Relaxed surfaces of Mn3Ni20P6 (Fm-3m)

Miller indices refer to the conventional cell with roughly a = 11.0 Å. A slab's termination, or an adsorbate's site, needn't be the most stable one. Unless it was free, the lattice is the bulk crystal's, which may come from another functional.

A (110) slab (9 Mn, 60 Ni and 18 P atoms, net moment 43.8 μB), relaxed in RPBE with the first 45 atoms held:
87
Lattice="7.8903 0 0 0 11.1586 0 0 0 24.9153" pbc="T T F"
P 0 3.041 5.734
P 0 8.117 5.734
Mn 0 0 6.012
Ni 2.726 0 5.974
Ni 5.165 0 5.974
Ni 1.831 4.245 6.002
Ni 6.059 4.245 6.002
Ni 1.831 6.914 6.002
Ni 6.059 6.914 6.002
Mn 3.945 2.876 6.134
Mn 3.945 8.283 6.134
Ni 3.945 5.579 6.876
Ni 1.378 1.937 7.106
Ni 6.512 1.937 7.106
Ni 1.378 9.222 7.106
Ni 6.512 9.222 7.106
P 1.879 5.579 7.736
P 6.011 5.579 7.736
Ni 0 4.259 7.763
Ni 0 6.9 7.763
P 2.079 0 7.983
P 5.811 0 7.983
Ni 3.945 1.302 8.016
Ni 3.945 9.856 8.016
Ni 2.55 3.609 8.467
Ni 5.34 3.609 8.467
Ni 2.55 7.55 8.467
Ni 5.34 7.55 8.467
Ni 0 0 8.642
Ni 2.093 1.31 9.835
Ni 5.797 1.31 9.835
P 3.945 2.627 9.835
Mn 0 2.79 9.835
Ni 1.2 5.579 9.835
Mn 3.945 5.579 9.835
Ni 6.69 5.579 9.835
Mn 0 8.369 9.835
P 3.945 8.532 9.835
Ni 2.093 9.849 9.835
Ni 5.797 9.849 9.835
Ni 0 0 11.035
Ni 2.573 3.638 11.208
Ni 5.318 3.638 11.208
Ni 2.573 7.52 11.208
Ni 5.318 7.52 11.208
P 2.09 0 11.707
P 5.8 0 11.707
Ni 3.945 1.312 11.693
Ni 3.945 9.847 11.693
Ni 0 4.262 11.916
P 1.85 5.579 11.925
P 6.04 5.579 11.925
Ni 0 6.897 11.916
Ni 1.356 1.947 12.396
Ni 6.535 1.947 12.396
Ni 1.356 9.211 12.396
Ni 6.535 9.211 12.396
Ni 3.945 5.579 12.595
Mn 0 0 13.701
Ni 2.738 0 13.805
Ni 5.152 0 13.805
Mn 3.945 2.776 13.792
P 0 2.952 13.811
Ni 1.841 4.279 13.756
Ni 6.049 4.279 13.756
Ni 1.841 6.88 13.756
Ni 6.049 6.88 13.756
P 0 8.207 13.811
Mn 3.945 8.382 13.792
Ni 3.945 5.579 15.017
Ni 1.426 1.879 15.115
Ni 6.464 1.879 15.115
Ni 1.426 9.28 15.115
Ni 6.464 9.28 15.115
Ni 0 4.266 15.613
Ni 0 6.892 15.613
P 1.813 5.579 15.741
P 6.077 5.579 15.741
Ni 3.945 1.308 15.865
Ni 3.945 9.851 15.865
P 2.177 0 16.043
P 5.713 0 16.043
Ni 2.757 3.628 16.027
Ni 5.134 3.628 16.027
Ni 2.757 7.53 16.027
Ni 5.134 7.53 16.027
Ni 0 0 16.203

A (110) slab with O added as an adsorbate (9 Mn, 60 Ni, 1 O and 18 P atoms, net moment 42.7 μB), relaxed in RPBE with the first 46 atoms held:
88
Lattice="7.8903 0 0 0 11.1586 0 0 0 24.9153" pbc="T T F"
Ni 0 0 6.21
P 2.177 0 6.38
P 5.713 0 6.38
Ni 2.758 3.629 6.389
Ni 5.133 3.629 6.389
Ni 2.758 7.53 6.389
Ni 5.133 7.53 6.389
Ni 3.945 1.309 6.554
Ni 3.945 9.85 6.554
P 1.814 5.579 6.677
P 6.077 5.579 6.677
Ni 0 4.266 6.806
Ni 0 6.892 6.806
Ni 1.425 1.88 7.301
Ni 6.465 1.88 7.301
Ni 1.425 9.279 7.301
Ni 6.465 9.279 7.301
Ni 3.945 5.579 7.407
Ni 2.737 0 8.617
Ni 5.153 0 8.617
Mn 3.945 2.773 8.627
P 0 2.951 8.609
P 0 8.208 8.609
Mn 3.945 8.386 8.627
Mn 0 0 8.712
Ni 1.844 4.278 8.66
Ni 6.046 4.278 8.66
Ni 1.844 6.88 8.66
Ni 6.046 6.88 8.66
Ni 3.945 5.579 9.835
Ni 1.372 1.941 10.007
Ni 6.518 1.941 10.007
Ni 1.372 9.218 10.007
Ni 6.518 9.218 10.007
Ni 0 4.269 10.487
P 1.857 5.579 10.492
P 6.033 5.579 10.492
Ni 0 6.889 10.487
P 2.088 0 10.723
P 5.802 0 10.723
Ni 3.945 1.31 10.728
Ni 3.945 9.849 10.728
Ni 2.573 3.638 11.208
Ni 5.318 3.638 11.208
Ni 2.573 7.52 11.208
Ni 5.318 7.52 11.208
Ni 0 0 11.381
Ni 2.079 1.303 12.575
Ni 5.811 1.303 12.575
P 3.945 2.63 12.562
Mn 0 2.808 12.59
Ni 1.214 5.59 12.594
Mn 3.945 5.593 12.632
Ni 6.676 5.59 12.594
Mn 0 8.359 12.571
P 3.945 8.527 12.581
Ni 2.084 9.855 12.585
Ni 5.807 9.855 12.585
Ni 0 11.149 13.762
Ni 2.582 3.625 13.951
Ni 5.309 3.625 13.951
Ni 2.544 7.564 13.965
Ni 5.346 7.564 13.965
Ni 3.945 1.296 14.345
Ni 3.945 9.857 14.411
P 2.068 11.146 14.454
P 5.822 11.146 14.454
Ni 0 4.291 14.652
P 1.883 5.584 14.694
P 6.008 5.584 14.694
Ni 0 6.924 14.665
Ni 1.312 1.949 15.162
Ni 6.578 1.949 15.162
Ni 1.424 9.239 15.394
Ni 6.466 9.239 15.394
Ni 3.945 5.538 15.553
Mn 3.945 8.234 16.273
Mn 0 0.035 16.399
Mn 3.945 2.736 16.407
Ni 1.848 4.191 16.389
Ni 6.042 4.191 16.389
Ni 1.824 6.892 16.434
Ni 6.066 6.892 16.434
Ni 2.708 0.088 16.501
Ni 5.183 0.088 16.501
P 0 3 16.649
P 0 8.115 16.693
O 3.945 1.154 17.444

A (110) slab (9 Mn, 60 Ni and 18 P atoms, net moment 43.6 μB), relaxed in RPBE with the first 46 atoms held:
87
Lattice="7.8903 0 0 0 11.1586 0 0 0 24.9153" pbc="T T F"
Ni 0 0 6.21
P 2.177 0 6.38
P 5.713 0 6.38
Ni 2.758 3.629 6.389
Ni 5.133 3.629 6.389
Ni 2.758 7.53 6.389
Ni 5.133 7.53 6.389
Ni 3.945 1.309 6.554
Ni 3.945 9.85 6.554
P 1.814 5.579 6.677
P 6.077 5.579 6.677
Ni 0 4.266 6.806
Ni 0 6.892 6.806
Ni 1.425 1.88 7.301
Ni 6.465 1.88 7.301
Ni 1.425 9.279 7.301
Ni 6.465 9.279 7.301
Ni 3.945 5.579 7.407
Ni 2.737 0 8.617
Ni 5.153 0 8.617
Mn 3.945 2.773 8.627
P 0 2.951 8.609
P 0 8.208 8.609
Mn 3.945 8.386 8.627
Mn 0 0 8.712
Ni 1.844 4.278 8.66
Ni 6.046 4.278 8.66
Ni 1.844 6.88 8.66
Ni 6.046 6.88 8.66
Ni 3.945 5.579 9.835
Ni 1.372 1.941 10.007
Ni 6.518 1.941 10.007
Ni 1.372 9.218 10.007
Ni 6.518 9.218 10.007
Ni 0 4.269 10.487
P 1.857 5.579 10.492
P 6.033 5.579 10.492
Ni 0 6.889 10.487
P 2.088 0 10.723
P 5.802 0 10.723
Ni 3.945 1.31 10.728
Ni 3.945 9.849 10.728
Ni 2.573 3.638 11.208
Ni 5.318 3.638 11.208
Ni 2.573 7.52 11.208
Ni 5.318 7.52 11.208
Ni 0 0.007 11.389
Ni 2.079 1.306 12.581
Ni 5.811 1.306 12.581
P 3.945 2.634 12.574
Mn 0 2.811 12.58
Ni 1.213 5.58 12.595
Mn 3.945 5.578 12.637
Ni 6.677 5.58 12.595
Mn 0 8.347 12.584
P 3.945 8.526 12.573
Ni 2.079 9.853 12.578
Ni 5.812 9.853 12.578
Ni 0 0.011 13.781
Ni 2.551 3.607 13.954
Ni 5.339 3.607 13.954
Ni 2.55 7.554 13.955
Ni 5.34 7.554 13.955
Ni 3.945 1.298 14.385
Ni 3.945 9.853 14.391
P 2.081 11.154 14.434
P 5.81 11.154 14.434
Ni 0 4.259 14.662
P 1.882 5.58 14.693
P 6.009 5.58 14.693
Ni 0 6.896 14.667
Ni 1.383 1.934 15.305
Ni 6.508 1.934 15.305
Ni 1.372 9.223 15.317
Ni 6.518 9.223 15.317
Ni 3.945 5.573 15.554
Mn 3.945 2.855 16.277
Mn 3.945 8.289 16.286
Mn 0 0.015 16.407
Ni 1.832 4.238 16.42
Ni 6.058 4.238 16.42
Ni 1.836 6.918 16.423
Ni 6.055 6.918 16.423
Ni 2.729 11.153 16.443
Ni 5.161 11.153 16.443
P 0 3.028 16.68
P 0 8.117 16.693
